Relaxed surfaces of Ba2OsIr3B4 (P-4m2)

Miller indices refer to the conventional cell with roughly a = 4.0 Å, c = 11.3 Å. A slab's termination, or an adsorbate's site, needn't be the most stable one. Unless it was free, the lattice is the bulk crystal's, which may come from another functional.

A (001) slab (8 B, 4 Ba, 6 Ir and 2 Os atoms), relaxed in r2SCAN with the first 4 atoms held:
20
Lattice="5.6004 0 0 0 5.6004 0 0 0 27.2308" pbc="T T F"
B 4.2 1.4 11.529
B 1.4 4.2 11.529
Ba 1.4 1.4 13.641
Ba 4.2 4.2 13.641
Ba 4.2 1.4 8.18
B 1.4 1.4 10.053
B 4.2 4.2 10.053
Ir 0.004 2.804 10.731
Ir 2.796 2.805 10.73
Ir 0.004 5.596 10.73
Ir 2.796 5.596 10.731
B 4.2 1.4 15.739
B 1.4 4.2 15.797
Ir 2.809 0.009 16.454
Os 5.593 0.008 16.503
Os 2.808 2.793 16.503
Ir 5.592 2.792 16.454
B 1.4 1.4 17.13
B 4.2 4.2 17.13
Ba 1.4 4.2 19.012

A (001) slab (4 B, 2 Ba, 3 Ir and 1 Os atoms), relaxed in r2SCAN with the first 5 atoms held:
10
Lattice="3.9601 0 0 0 3.9601 0 0 0 25.1192" pbc="T T F"
Ba 0 1.98 11.529
B 1.98 0 13.67
Os 0 0 14.374
Ir 1.98 1.98 14.374
B 0 1.98 15.079
B 0 1.98 8.053
Ir 0 0 8.696
Ir 1.98 1.98 8.694
B 1.98 0 9.408
Ba 1.98 0 17.058
